Relaxed point defects in AlSiTe3 (P-31m)

Each is one defect in a periodic cell, named by the atoms that it adds and removes. Nearby atoms may have rearranged, and its site needn't be the most stable one. Unless it was free, the lattice is the bulk crystal's, which may come from another functional.

One Al vacancy (Al9Si10Te30, charge +1), relaxed in r2SCAN+rVV10:
49
Lattice="-3.4315 -5.9436 7.1494 -10.2945 5.9436 0 -10.2945 -5.9436 -7.1494" pbc="T T T"
Al -17.183 -1.976 -7.134
Al -13.812 -4.028 -6.889
Si -10.243 -6.067 -5.877
Te -14.91 -2.07 -5.286
Te -18.093 -0.026 -5.339
Te -11.524 -4.167 -4.734
Te -12.48 -5.731 -2.508
Te -12.459 -9.86 -1.854
Te -16.002 -3.835 -1.862
Te -12.512 -1.971 -1.858
Te -19.609 -5.971 -1.819
Te -9.016 -3.785 -1.803
Te -19.352 -2.15 -1.841
Te -16.177 0.017 -1.783
Te -9.262 0.027 -1.835
Te -12.53 2.147 -1.786
Te -5.61 -2.095 -1.738
Si -10.225 -5.93 -1.327
Te -15.476 -7.889 -1.143
Si -17.214 -5.926 -1.14
Si -6.836 0.015 -1.147
Si -13.767 0.078 -1.128
Al -13.78 -3.791 -0.206
Al -10.29 -1.972 -0.055
Al -6.86 -3.963 0.005
Al -20.691 -3.927 -0.032
Al -17.216 -1.955 -0.022
Al -10.293 1.948 -0.025
Al -3.449 -1.999 0.052
Si -10.42 -6.011 0.968
Te -14.616 -6.358 1.117
Si -17.196 -5.889 1.132
Si -6.956 -0.015 1.13
Si -13.739 -0.027 1.151
Te -11.636 -3.889 1.59
Te -7.981 -5.916 1.676
Te -14.991 -2.151 1.727
Te -11.293 -0.073 1.731
Te -11.424 -8.107 1.798
Te -4.679 -3.879 1.837
Te -18.371 -3.807 1.816
Te -8.106 -2.14 1.772
Te -8.095 2.107 1.79
Te -11.492 3.712 1.78
Te -4.557 -0.096 1.858
Te -12.573 -2.09 5.438
Te -9.037 -3.783 5.458
Te -5.867 -5.812 5.558
Si -13.707 0.075 6.131

One Al vacancy (Al9Si10Te30, charge -1, atomic moments summing to 1.2 μB), relaxed in r2SCAN+rVV10:
49
Lattice="-3.4315 -5.9436 7.1494 -10.2945 5.9436 0 -10.2945 -5.9436 -7.1494" pbc="T T T"
Si -10.304 -5.951 -5.989
Te -14.9 -2.087 -5.352
Te -18.164 -0.016 -5.368
Te -11.534 -3.927 -5.22
Te -12.707 -5.841 -1.937
Te -12.508 -9.832 -1.844
Te -15.939 -8.065 -1.787
Te -15.985 -3.856 -1.803
Te -9.078 -3.847 -1.784
Te -19.403 -2.113 -1.8
Te -12.522 -2.1 -1.788
Te -5.632 -2.106 -1.774
Te -16.159 -0.007 -1.792
Te -9.288 -0.003 -1.783
Te -12.524 2.105 -1.79
Te -19.607 -5.933 -1.744
Si -10.334 -5.948 -1.179
Si -13.731 0.005 -1.152
Si -6.851 0.009 -1.153
Si -17.153 -5.987 -1.145
Al -17.037 -9.85 0.045
Al -20.568 -7.92 0.008
Al -13.743 -4.055 -0.042
Al -6.865 -3.968 -0.019
Al -20.695 -3.924 -0.006
Al -17.186 -1.999 -0.02
Al -10.3 -2.006 -0.021
Al -3.412 -1.97 0.008
Al -10.289 1.962 -0.002
Si -10.332 -5.986 1.113
Si -17.118 -5.928 1.138
Si -13.739 -0.012 1.127
Si -6.862 -0.011 1.127
Te -7.872 -5.938 1.715
Te -11.516 -3.854 1.739
Te -18.397 -3.837 1.745
Te -11.296 -0.038 1.747
Te -11.453 -8.07 1.84
Te -14.71 -5.921 1.779
Te -4.648 -3.839 1.768
Te -14.936 -2.128 1.754
Te -8.066 -2.11 1.772
Te -4.438 -0.005 1.768
Te -8.063 2.099 1.774
Te -11.485 3.797 1.764
Te -5.847 -5.924 5.396
Te -9.054 -3.831 5.384
Te -12.521 -2.135 5.405
Si -13.704 0.012 6.019

One Al vacancy (Al9Si10Te30, charge -3), relaxed in r2SCAN+rVV10:
49
Lattice="-3.4315 -5.9436 7.1494 -10.2945 5.9436 0 -10.2945 -5.9436 -7.1494" pbc="T T T"
Si -10.335 -5.917 -6.018
Te -14.911 -2.078 -5.388
Te -18.196 0 -5.383
Te -11.51 -3.873 -5.333
Te -12.524 -9.84 -1.886
Te -16.018 -8.037 -1.886
Te -12.712 -5.935 -1.808
Te -15.983 -3.873 -1.775
Te -9.059 -3.857 -1.777
Te -12.541 -2.159 -1.785
Te -19.41 -2.091 -1.789
Te -5.616 -2.096 -1.762
Te -16.141 -0.017 -1.789
Te -9.302 -0.019 -1.765
Te -12.539 2.107 -1.776
Te -19.63 -5.881 -1.733
Si -13.708 -0.024 -1.158
Si -17.183 -6 -1.144
Si -10.348 -5.935 -1.145
Si -6.864 0.009 -1.142
Al -16.989 -9.804 -0.017
Al -20.565 -7.894 -0.012
Al -13.738 -4.155 0.005
Al -6.854 -3.966 -0.024
Al -20.753 -3.879 -0.007
Al -17.177 -2.025 -0.005
Al -10.307 -2.035 -0.032
Al -3.397 -1.947 0.016
Al -10.294 1.964 0.01
Si -10.285 -6.007 1.138
Si -17.126 -5.902 1.138
Si -13.74 -0.016 1.12
Si -6.837 -0.01 1.136
Te -7.819 -5.928 1.717
Te -18.45 -3.834 1.726
Te -11.294 -0.051 1.736
Te -11.482 -3.872 1.759
Te -4.634 -3.827 1.754
Te -14.901 -2.141 1.764
Te -8.068 -2.102 1.762
Te -4.406 0.044 1.76
Te -8.054 2.098 1.777
Te -11.47 3.806 1.767
Te -11.455 -8.031 1.87
Te -14.777 -5.897 1.866
Te -5.822 -5.945 5.381
Te -9.058 -3.853 5.369
Te -12.517 -2.17 5.416
Si -13.672 0.011 5.998

One Al vacancy (Al9Si10Te30, charge +2, atomic moments summing to 0.6 μB), loosely relaxed in r2SCAN+rVV10:
49
Lattice="-3.4315 -5.9436 7.1494 -10.2945 5.9436 0 -10.2945 -5.9436 -7.1494" pbc="T T T"
Al -17.196 -2.004 -7.102
Al -13.826 -4.041 -6.874
Si -10.238 -6.058 -5.849
Te -14.91 -2.074 -5.272
Te -18.084 -0.035 -5.324
Te -11.543 -4.161 -4.728
Te -12.489 -5.733 -2.516
Te -15.994 -3.826 -1.87
Te -19.331 -2.153 -1.864
Te -12.5 -1.952 -1.854
Te -12.402 -9.848 -1.782
Te -19.598 -6.02 -1.825
Te -9.016 -3.782 -1.816
Te -5.62 -2.085 -1.751
Te -16.166 0.039 -1.79
Te -9.265 0.053 -1.845
Te -12.524 2.172 -1.762
Si -10.22 -5.937 -1.362
Te -15.505 -7.891 -1.132
Si -17.207 -5.906 -1.14
Si -6.842 0.023 -1.149
Si -13.761 0.095 -1.123
Al -13.776 -3.779 -0.217
Al -10.291 -1.961 -0.059
Al -20.561 -3.989 -0.029
Al -6.865 -3.959 -0.006
Al -17.204 -1.929 -0.043
Al -10.299 1.944 -0.005
Al -3.461 -1.995 0.055
Si -10.425 -5.995 0.931
Te -14.621 -6.35 1.1
Si -17.209 -5.899 1.132
Si -6.97 -0.033 1.128
Si -13.753 -0.026 1.158
Te -11.642 -3.889 1.585
Te -11.439 -8.141 1.702
Te -8.002 -5.941 1.685
Te -15.002 -2.156 1.716
Te -4.7 -3.883 1.842
Te -18.337 -3.795 1.821
Te -8.13 -2.16 1.759
Te -11.311 -0.07 1.752
Te -8.112 2.083 1.804
Te -11.496 3.718 1.782
Te -4.573 -0.114 1.861
Te -12.557 -2.059 5.435
Te -9.038 -3.775 5.474
Te -5.873 -5.797 5.556
Si -13.724 0.078 6.157

One Al vacancy (Al9Si10Te30, charge -2, atomic moments summing to 0.6 μB), relaxed in r2SCAN+rVV10:
49
Lattice="-3.4315 -5.9436 7.1494 -10.2945 5.9436 0 -10.2945 -5.9436 -7.1494" pbc="T T T"
Si -10.308 -5.946 -6.007
Te -14.899 -2.078 -5.377
Te -18.173 -0.014 -5.371
Te -11.498 -3.889 -5.286
Te -12.506 -9.865 -1.867
Te -12.722 -5.872 -1.899
Te -15.964 -8.035 -1.845
Te -15.985 -3.854 -1.791
Te -9.081 -3.857 -1.788
Te -19.409 -2.103 -1.794
Te -12.535 -2.124 -1.789
Te -5.631 -2.104 -1.764
Te -16.158 -0.008 -1.781
Te -9.293 -0.019 -1.774
Te -12.535 2.112 -1.776
Te -19.615 -5.897 -1.733
Si -10.345 -5.949 -1.158
Si -13.725 -0.006 -1.154
Si -17.162 -5.988 -1.143
Si -6.855 0.011 -1.147
Al -17.003 -9.816 0.009
Al -20.565 -7.906 -0.004
Al -13.757 -4.105 -0.004
Al -6.866 -3.963 -0.017
Al -20.722 -3.901 0.001
Al -17.184 -2.01 -0.005
Al -10.306 -2.024 -0.031
Al -3.407 -1.968 0.014
Al -10.294 1.955 0.007
Si -10.318 -6.002 1.126
Si -17.114 -5.901 1.144
Si -13.741 -0.013 1.123
Si -6.845 -0.006 1.13
Te -7.855 -5.928 1.714
Te -11.5 -3.862 1.742
Te -18.435 -3.831 1.729
Te -11.295 -0.052 1.737
Te -11.467 -8.054 1.84
Te -14.75 -5.903 1.831
Te -4.639 -3.833 1.763
Te -14.913 -2.134 1.758
Te -8.063 -2.1 1.77
Te -4.416 0.017 1.759
Te -8.054 2.098 1.775
Te -11.479 3.802 1.778
Te -5.831 -5.936 5.399
Te -9.052 -3.838 5.378
Te -12.52 -2.176 5.415
Si -13.682 -0.009 6.009

One Si vacancy (Al10Si9Te30, charge +2), loosely relaxed in r2SCAN+rVV10:
49
Lattice="-3.4315 -5.9436 7.1494 -10.2945 5.9436 0 -10.2945 -5.9436 -7.1494" pbc="T T T"
Te -10.472 -6.263 -5.48
Te -11.605 -3.696 -5.312
Te -14.942 -2.135 -5.337
Te -17.987 -0.012 -5.321
Te -5.778 -2.183 -1.916
Te -9.281 -0.15 -1.913
Te -15.967 -8.087 -1.782
Te -19.595 -5.973 -1.777
Te -12.748 -5.994 -1.766
Te -15.973 -3.862 -1.761
Te -9.139 -3.912 -1.767
Te -19.409 -2.154 -1.778
Te -12.525 -2.123 -1.752
Te -16.163 -0.001 -1.744
Te -12.515 2.112 -1.724
Te -12.604 -9.913 -1.627
Si -6.871 -0.027 -1.206
Si -17.17 -5.977 -1.139
Si -10.326 -6.002 -1.104
Si -13.735 -0.018 -1.118
Al -3.751 -2.05 -0.199
Al -10.205 1.661 -0.206
Al -13.741 -7.915 0.005
Al -20.583 -3.97 -0.009
Al -13.748 -3.985 0.01
Al -6.904 -4.021 0.026
Al -17.168 -2.001 0.008
Al -10.325 -2.049 0.019
Si -17.176 -5.971 1.143
Si -6.89 -0.044 1.079
Si -10.307 -5.972 1.176
Si -13.729 -0.013 1.163
Te -4.438 -0.046 1.698
Te -8.115 2.086 1.688
Te -11.512 -8.087 1.789
Te -14.76 -5.967 1.806
Te -7.866 -5.996 1.797
Te -18.386 -3.878 1.808
Te -11.545 -3.861 1.796
Te -4.587 -3.802 1.78
Te -14.939 -2.123 1.804
Te -8.083 -2.134 1.757
Te -11.286 0.045 1.774
Te -9.104 -3.871 5.295
Te -5.859 -5.986 5.474
Te -12.548 -2.132 5.466
Si -13.784 -0.111 6.254
Al -6.915 -3.954 7.117
Al -10.258 -2.026 7.107

One Si vacancy (Al10Si9Te30, charge +4), loosely relaxed in r2SCAN+rVV10:
49
Lattice="-3.4315 -5.9436 7.1494 -10.2945 5.9436 0 -10.2945 -5.9436 -7.1494" pbc="T T T"
Te -17.469 -1.411 -5.512
Te -11.813 -3.455 -5.198
Te -14.714 -2.398 -5.168
Te -19.471 -5.719 -1.927
Te -12.589 2.119 -1.857
Te -15.898 -8.027 -1.842
Te -12.709 -5.866 -1.792
Te -5.697 -2.056 -1.762
Te -19.401 -1.972 -1.805
Te -12.466 -1.965 -1.756
Te -9.3 0.014 -1.753
Te -16.212 0.061 -1.772
Te -9.105 -3.747 -1.71
Te -15.983 -3.829 -1.624
Te -12.576 -10.122 -1.257
Si -10.302 -5.831 -1.059
Si -6.892 0.048 -1.095
Si -13.797 0.06 -1.101
Si -17.118 -5.991 -1.037
Al -13.63 -7.838 -0.168
Al -20.405 -3.73 -0.058
Al -13.588 -3.741 -0.15
Al -3.437 -1.941 -0.113
Al -10.397 1.973 -0.139
Al -6.856 -3.881 0.047
Al -17.164 -1.833 -0.012
Al -10.271 -1.903 0.076
Si -10.312 -5.922 1.224
Si -13.784 0.036 1.18
Si -6.791 0.103 1.189
Si -17.253 -6.057 1.257
Te -11.227 4.365 1.413
Te -11.501 -8.069 1.805
Te -7.869 -5.92 1.819
Te -11.603 -3.842 1.824
Te -4.58 -3.73 1.784
Te -14.981 -2.143 1.753
Te -8.04 -1.997 1.847
Te -4.325 0.022 1.758
Te -11.34 0.09 1.78
Te -18.566 -4.025 1.939
Te -14.827 -6.511 1.981
Te -8.362 2.002 1.985
Te -12.731 -2.116 5.129
Te -9.026 -3.902 5.181
Te -5.801 -5.886 5.303
Al -10.372 -1.888 6.203
Si -13.922 -0.328 6.476
Al -6.841 -3.956 6.96

One Si vacancy (Al10Si9Te30, charge -2), loosely relaxed in r2SCAN+rVV10:
49
Lattice="-3.4315 -5.9436 7.1494 -10.2945 5.9436 0 -10.2945 -5.9436 -7.1494" pbc="T T T"
Te -11.403 -3.999 -5.598
Te -18.349 -0.006 -5.611
Te -14.919 -2.098 -5.42
Te -15.934 -8.061 -1.853
Te -19.596 -5.942 -1.861
Te -12.533 2.091 -1.874
Te -12.712 -5.969 -1.766
Te -15.96 -3.844 -1.821
Te -9.093 -3.843 -1.766
Te -19.409 -2.116 -1.778
Te -12.512 -2.138 -1.814
Te -5.622 -2.085 -1.761
Te -16.183 -0.006 -1.812
Te -9.28 0.028 -1.767
Te -12.618 -9.953 -1.628
Si -17.169 -5.965 -1.219
Si -13.731 -0.006 -1.219
Si -10.293 -5.948 -1.108
Si -6.855 0.008 -1.111
Al -13.714 -8.006 -0.029
Al -20.665 -4.006 -0.039
Al -13.73 -3.995 -0.031
Al -6.838 -3.945 -0.009
Al -17.183 -1.999 -0.036
Al -10.285 -1.949 -0.012
Al -3.351 -1.94 -0.013
Al -10.304 2.063 -0.025
Si -17.165 -5.949 1.063
Si -13.727 0 1.064
Si -10.289 -5.939 1.176
Si -6.851 0.02 1.17
Te -11.401 4.004 1.577
Te -14.74 -5.971 1.721
Te -18.394 -3.855 1.719
Te -4.611 -3.83 1.725
Te -14.93 -2.105 1.727
Te -11.307 0.025 1.717
Te -11.486 -8.039 1.824
Te -7.837 -5.939 1.769
Te -11.503 -3.803 1.772
Te -8.057 -2.101 1.78
Te -4.421 0.001 1.803
Te -8.083 2.119 1.794
Te -9.1 -3.845 5.367
Te -12.612 -1.945 5.542
Te -5.675 -5.935 5.555
Al -6.815 -3.983 7.132
Al -10.338 -1.955 7.113
Si -13.73 -0.003 7.12

One Si vacancy (Al10Si9Te30, charge -4), relaxed in r2SCAN+rVV10:
49
Lattice="-3.4315 -5.9436 7.1494 -10.2945 5.9436 0 -10.2945 -5.9436 -7.1494" pbc="T T T"
Te -11.477 -3.91 -5.537
Te -14.936 -2.101 -5.483
Te -18.255 0.002 -5.526
Te -15.939 -8.065 -1.89
Te -19.596 -5.931 -1.866
Te -12.534 2.094 -1.879
Te -12.719 -5.989 -1.766
Te -9.1 -3.857 -1.771
Te -15.944 -3.844 -1.834
Te -12.504 -2.127 -1.82
Te -16.169 -0.019 -1.818
Te -12.575 -9.88 -1.709
Te -19.393 -2.122 -1.74
Te -5.633 -2.091 -1.728
Te -9.281 0.04 -1.725
Si -17.164 -5.969 -1.26
Si -13.719 0.002 -1.217
Si -10.303 -5.96 -1.109
Si -6.853 0.015 -1.078
Al -13.726 -8.079 -0.051
Al -20.721 -4.033 -0.04
Al -13.729 -4.001 -0.042
Al -6.849 -3.951 -0.009
Al -17.165 -1.993 -0.03
Al -10.292 -1.942 -0.001
Al -3.303 -1.904 -0.012
Al -10.287 2.135 -0.003
Si -17.163 -5.96 1.023
Si -13.72 0.013 1.065
Si -10.298 -5.946 1.173
Si -6.854 0.025 1.206
Te -14.737 -5.989 1.675
Te -18.389 -3.858 1.675
Te -4.62 -3.82 1.699
Te -14.919 -2.09 1.738
Te -11.305 0.049 1.714
Te -11.448 3.934 1.654
Te -11.488 -8.036 1.834
Te -7.848 -5.927 1.778
Te -11.516 -3.819 1.774
Te -8.073 -2.098 1.789
Te -4.424 -0.007 1.818
Te -8.076 2.121 1.838
Te -9.084 -3.845 5.418
Te -5.76 -5.946 5.471
Te -12.546 -2.031 5.481
Al -6.776 -4.028 7.11
Al -10.383 -1.92 7.13
Si -13.724 0.002 7.126

One Si vacancy (Al10Si9Te30, charge +1, atomic moments summing to 0.5 μB), loosely relaxed in r2SCAN+rVV10:
49
Lattice="-3.4315 -5.9436 7.1494 -10.2945 5.9436 0 -10.2945 -5.9436 -7.1494" pbc="T T T"
Te -11.767 -3.672 -5.375
Te -14.946 -2.132 -5.381
Te -17.882 -0.141 -5.386
Te -10.516 -6.27 -5.338
Te -5.765 -2.178 -1.91
Te -9.284 -0.139 -1.904
Te -15.956 -8.065 -1.817
Te -19.58 -5.955 -1.825
Te -12.755 -6.005 -1.75
Te -15.96 -3.855 -1.791
Te -9.146 -3.929 -1.76
Te -19.414 -2.165 -1.758
Te -12.521 -2.124 -1.751
Te -16.165 -0.005 -1.751
Te -12.51 2.114 -1.741
Te -12.61 -9.931 -1.567
Si -17.165 -5.968 -1.161
Si -6.875 -0.035 -1.192
Si -10.335 -6.019 -1.089
Si -13.732 -0.011 -1.13
Al -3.715 -2.016 -0.204
Al -10.188 1.706 -0.203
Al -13.765 -7.947 0.039
Al -20.589 -4.017 0.032
Al -13.758 -3.984 0.001
Al -6.893 -4.016 0.016
Al -17.158 -2.015 -0.001
Al -10.318 -2.04 0.016
Si -17.177 -5.968 1.119
Si -13.723 0.006 1.149
Si -6.889 -0.048 1.092
Si -10.322 -5.998 1.192
Te -8.082 -2.144 1.75
Te -4.436 -0.04 1.69
Te -8.098 2.086 1.686
Te -11.531 -8.119 1.819
Te -7.867 -5.993 1.787
Te -14.759 -5.94 1.779
Te -18.357 -3.855 1.774
Te -11.543 -3.864 1.792
Te -4.582 -3.787 1.766
Te -14.921 -2.098 1.794
Te -11.284 0.064 1.761
Te -9.114 -3.88 5.29
Te -5.826 -5.985 5.481
Te -12.572 -2.097 5.487
Si -13.79 -0.105 6.422
Al -6.916 -3.95 7.077
Al -10.258 -2.012 7.073

One Si vacancy (Al10Si9Te30, charge -1, atomic moments summing to 0.6 μB), relaxed in r2SCAN+rVV10:
49
Lattice="-3.4315 -5.9436 7.1494 -10.2945 5.9436 0 -10.2945 -5.9436 -7.1494" pbc="T T T"
Te -11.403 -4.015 -5.568
Te -18.352 -0.03 -5.589
Te -14.927 -2.102 -5.403
Te -12.514 2.096 -1.875
Te -15.948 -8.045 -1.839
Te -12.721 -5.979 -1.779
Te -19.611 -5.948 -1.842
Te -15.965 -3.833 -1.82
Te -9.091 -3.842 -1.77
Te -19.43 -2.131 -1.783
Te -12.5 -2.129 -1.823
Te -5.621 -2.096 -1.779
Te -16.181 0.005 -1.815
Te -9.272 0.014 -1.777
Te -12.636 -9.935 -1.65
Si -17.179 -5.948 -1.207
Si -13.727 -0.003 -1.221
Si -10.3 -5.951 -1.114
Si -6.84 0.002 -1.122
Al -17.111 -9.91 -0.01
Al -13.739 -7.996 -0.015
Al -20.674 -4.001 -0.02
Al -13.736 -3.989 -0.042
Al -6.833 -3.948 -0.006
Al -17.185 -1.998 -0.042
Al -10.283 -1.951 -0.005
Al -3.35 -1.943 -0.032
Al -10.274 2.046 -0.037
Si -17.179 -5.948 1.077
Si -13.72 0.008 1.065
Si -10.293 -5.941 1.172
Si -6.84 0.007 1.162
Te -11.379 3.989 1.584
Te -14.745 -5.963 1.725
Te -18.401 -3.849 1.727
Te -4.59 -3.813 1.735
Te -14.929 -2.1 1.727
Te -11.301 0.036 1.732
Te -11.504 -8.041 1.825
Te -7.84 -5.953 1.764
Te -11.517 -3.813 1.773
Te -8.053 -2.11 1.775
Te -4.407 0.005 1.794
Te -8.07 2.107 1.794
Te -9.092 -3.844 5.354
Te -5.662 -5.918 5.543
Te -12.621 -1.927 5.524
Al -10.339 -1.977 7.108
Si -13.722 0.007 7.125

One Si vacancy (Al10Si9Te30, charge -3, atomic moments summing to 0.5 μB), relaxed in r2SCAN+rVV10:
49
Lattice="-3.4315 -5.9436 7.1494 -10.2945 5.9436 0 -10.2945 -5.9436 -7.1494" pbc="T T T"
Te -11.435 -3.954 -5.563
Te -18.304 0 -5.56
Te -14.929 -2.103 -5.456
Te -15.936 -8.062 -1.876
Te -19.591 -5.937 -1.867
Te -12.537 2.09 -1.875
Te -12.717 -5.977 -1.767
Te -15.952 -3.842 -1.827
Te -9.098 -3.848 -1.77
Te -19.4 -2.119 -1.762
Te -12.507 -2.132 -1.82
Te -16.176 -0.009 -1.819
Te -12.599 -9.916 -1.669
Te -5.629 -2.091 -1.737
Te -9.279 0.031 -1.735
Si -17.164 -5.968 -1.24
Si -13.727 -0.004 -1.217
Si -10.298 -5.954 -1.113
Si -6.852 0.012 -1.092
Al -13.723 -8.045 -0.041
Al -20.694 -4.025 -0.041
Al -13.728 -3.994 -0.042
Al -6.847 -3.952 -0.009
Al -17.174 -1.993 -0.037
Al -10.291 -1.948 -0.005
Al -3.322 -1.922 -0.008
Al -10.299 2.102 -0.008
Si -17.166 -5.955 1.043
Si -13.721 0.01 1.066
Si -10.292 -5.941 1.169
Si -6.854 0.022 1.191
Te -11.42 3.974 1.623
Te -14.739 -5.973 1.691
Te -18.389 -3.853 1.694
Te -4.621 -3.825 1.713
Te -14.923 -2.094 1.725
Te -11.303 0.032 1.721
Te -11.483 -8.036 1.823
Te -7.843 -5.937 1.774
Te -11.51 -3.812 1.77
Te -8.067 -2.102 1.783
Te -4.425 -0.004 1.809
Te -8.08 2.12 1.817
Te -9.091 -3.842 5.402
Te -5.718 -5.945 5.512
Te -12.584 -1.991 5.513
Al -6.788 -4.009 7.12
Al -10.367 -1.931 7.123
Si -13.726 0 7.126

One Te vacancy (Al10Si10Te29, charge +2), relaxed in r2SCAN+rVV10:
49
Lattice="-3.4315 -5.9436 7.1494 -10.2945 5.9436 0 -10.2945 -5.9436 -7.1494" pbc="T T T"
Al -13.804 -3.817 -6.971
Si -11.062 -5.94 -6.353
Te -11.525 -3.752 -5.293
Te -15.118 -1.99 -5.324
Te -19.261 -1.959 -1.929
Te -12.464 -9.685 -1.808
Te -12.747 -5.927 -1.774
Te -15.976 -3.845 -1.78
Te -9.089 -3.808 -1.784
Te -5.612 -2.154 -1.764
Te -16.131 0.009 -1.766
Te -9.289 -0.014 -1.796
Te -15.996 -8.089 -1.701
Te -19.632 -5.93 -1.715
Te -12.517 -2.11 -1.746
Te -12.531 2.12 -1.729
Si -10.303 -5.904 -1.159
Si -6.854 -0.056 -1.173
Si -17.173 -5.936 -1.114
Si -13.717 -0.002 -1.103
Al -20.38 -3.675 -0.236
Al -13.744 -7.878 0.015
Al -13.729 -3.955 0.019
Al -6.883 -3.977 -0.005
Al -17.099 -1.952 0.017
Al -10.29 -1.995 0.011
Al -10.311 1.923 -0.006
Al -3.513 -2.136 0.128
Si -10.281 -5.982 1.124
Si -6.86 0.016 1.109
Si -17.189 -5.915 1.166
Si -13.731 -0.019 1.177
Te -11.48 -8.131 1.705
Te -8.057 2.175 1.673
Te -7.857 -5.954 1.771
Te -14.761 -5.948 1.813
Te -11.505 -3.884 1.782
Te -18.433 -3.812 1.757
Te -14.92 -2.134 1.818
Te -8.056 -2.076 1.793
Te -11.292 -0.019 1.8
Te -4.431 0.004 1.766
Te -4.719 -3.9 1.854
Te -11.484 3.759 1.85
Te -8.945 -3.991 5.243
Te -12.434 -2.208 5.339
Te -5.634 -5.955 5.665
Si -13.328 -0.006 6.022
Al -10.107 -2.241 6.888

One Te vacancy (Al10Si10Te29, charge -2), relaxed in r2SCAN+rVV10:
49
Lattice="-3.4315 -5.9436 7.1494 -10.2945 5.9436 0 -10.2945 -5.9436 -7.1494" pbc="T T T"
Si -9.611 -5.848 -5.792
Te -14.923 -2.131 -5.454
Te -11.324 -3.875 -5.44
Te -12.698 -9.743 -2.014
Te -15.937 -8.036 -1.812
Te -19.647 -6.026 -1.8
Te -12.728 -5.894 -1.764
Te -16.041 -3.835 -1.774
Te -12.573 -2.113 -1.794
Te -16.245 -0.047 -1.756
Te -9.295 0.03 -1.777
Te -12.564 2.076 -1.835
Te -9.108 -3.861 -1.745
Te -5.636 -2.151 -1.727
Te -19.496 -2.18 -1.645
Si -17.224 -5.97 -1.171
Si -13.791 -0.005 -1.159
Si -10.325 -5.96 -1.059
Si -6.863 -0.048 -1.137
Al -16.981 -9.953 0.004
Al -13.675 -7.957 -0.049
Al -13.78 -3.956 0.005
Al -6.879 -3.986 0.029
Al -3.343 -1.976 0.027
Al -10.32 -1.934 -0.028
Al -10.339 2.092 -0.03
Al -20.958 -4.109 0.11
Al -17.293 -2.053 0.068
Si -17.191 -5.924 1.108
Si -13.755 0.014 1.124
Si -6.833 0.069 1.144
Si -10.364 -5.899 1.222
Te -14.749 -5.961 1.717
Te -11.303 0.074 1.701
Te -8.037 2.242 1.683
Te -11.422 3.971 1.667
Te -7.91 -5.948 1.812
Te -4.684 -3.844 1.774
Te -11.522 -3.722 1.759
Te -14.961 -2.095 1.783
Te -8.065 -2.032 1.787
Te -4.405 0.012 1.784
Te -11.572 -7.953 1.912
Te -18.419 -3.9 1.862
Te -8.983 -4.004 5.225
Te -12.495 -2.088 5.328
Te -5.715 -5.99 5.455
Si -13.583 0.052 6.244
Al -10.122 -2.222 6.854

One Te vacancy (Al10Si10Te29, charge -4), loosely relaxed in r2SCAN+rVV10:
49
Lattice="-3.4315 -5.9436 7.1494 -10.2945 5.9436 0 -10.2945 -5.9436 -7.1494" pbc="T T T"
Al -13.739 -3.909 -7.081
Si -9.659 -5.937 -5.783
Te -11.437 -3.887 -5.489
Te -14.889 -2.027 -5.328
Te -19.423 -5.946 -2.193
Te -12.661 -9.85 -1.981
Te -15.916 -8.06 -1.802
Te -12.676 -5.96 -1.786
Te -9.115 -3.876 -1.778
Te -15.926 -3.829 -1.792
Te -12.506 -2.099 -1.791
Te -16.22 -0.024 -1.786
Te -12.562 2.092 -1.811
Te -19.448 -2.209 -1.707
Te -5.647 -2.063 -1.687
Te -9.256 0.013 -1.735
Si -17.162 -5.957 -1.228
Si -13.77 -0.002 -1.172
Si -10.271 -6.006 -1.087
Si -6.842 0.061 -1.011
Al -13.663 -8.038 -0.064
Al -20.804 -7.491 0.006
Al -20.806 -4.429 -0.013
Al -13.717 -3.991 -0.026
Al -6.87 -3.982 0.011
Al -17.253 -2.067 0.008
Al -10.268 -1.959 0
Al -10.247 2.113 -0.048
Al -3.386 -1.926 0.064
Si -17.128 -5.946 1.059
Si -13.731 -0.016 1.107
Si -10.35 -5.998 1.194
Si -6.932 0.059 1.272
Te -14.676 -5.982 1.67
Te -11.489 -3.79 1.737
Te -14.955 -2.115 1.743
Te -11.291 0.05 1.696
Te -11.428 3.934 1.685
Te -11.509 -8.12 1.805
Te -7.896 -6.002 1.784
Te -18.316 -3.902 1.816
Te -4.662 -3.882 1.786
Te -8.046 -2.165 1.786
Te -8.095 2.227 1.797
Te -4.475 0.025 1.864
Te -12.705 -2.067 5.168
Te -5.862 -5.899 5.509
Te -9.156 -3.757 5.486
Si -13.711 0.002 6.251

One Te vacancy (Al10Si10Te29, charge -1, atomic moments summing to 0.4 μB), relaxed in r2SCAN+rVV10:
49
Lattice="-3.4315 -5.9436 7.1494 -10.2945 5.9436 0 -10.2945 -5.9436 -7.1494" pbc="T T T"
Al -13.629 -4.003 -7.139
Si -9.845 -5.922 -5.653
Te -11.463 -3.871 -5.399
Te -14.998 -2.08 -5.436
Te -12.638 -9.786 -1.872
Te -15.945 -8.058 -1.802
Te -19.63 -5.993 -1.813
Te -12.746 -5.929 -1.757
Te -16.016 -3.836 -1.796
Te -9.111 -3.838 -1.759
Te -19.402 -2.073 -1.795
Te -12.557 -2.119 -1.777
Te -16.194 -0.013 -1.769
Te -9.317 0.012 -1.781
Te -12.544 2.088 -1.82
Te -5.634 -2.134 -1.744
Si -17.196 -5.965 -1.183
Si -10.331 -5.929 -1.092
Si -13.755 -0.001 -1.148
Si -6.887 -0.047 -1.146
Al -20.659 -3.883 -0.135
Al -13.72 -7.976 -0.002
Al -13.764 -3.968 0.005
Al -6.868 -3.966 0.014
Al -17.202 -2.002 0.025
Al -10.317 -1.962 -0.011
Al -3.364 -1.958 0.014
Al -10.339 2.044 -0.012
Si -17.189 -5.928 1.096
Si -13.747 0.012 1.133
Si -6.86 0.046 1.135
Si -10.336 -5.94 1.192
Te -14.755 -5.963 1.738
Te -11.308 0.028 1.735
Te -8.064 2.206 1.689
Te -11.466 3.906 1.744
Te -11.502 -8.073 1.804
Te -7.884 -5.948 1.785
Te -18.418 -3.86 1.774
Te -11.526 -3.791 1.778
Te -4.658 -3.826 1.768
Te -14.952 -2.104 1.778
Te -8.072 -2.057 1.784
Te -4.439 0.014 1.776
Te -9.009 -3.984 5.244
Te -12.518 -2.077 5.405
Te -5.715 -5.969 5.464
Si -13.62 0.026 6.354
Al -10.148 -2.2 6.883
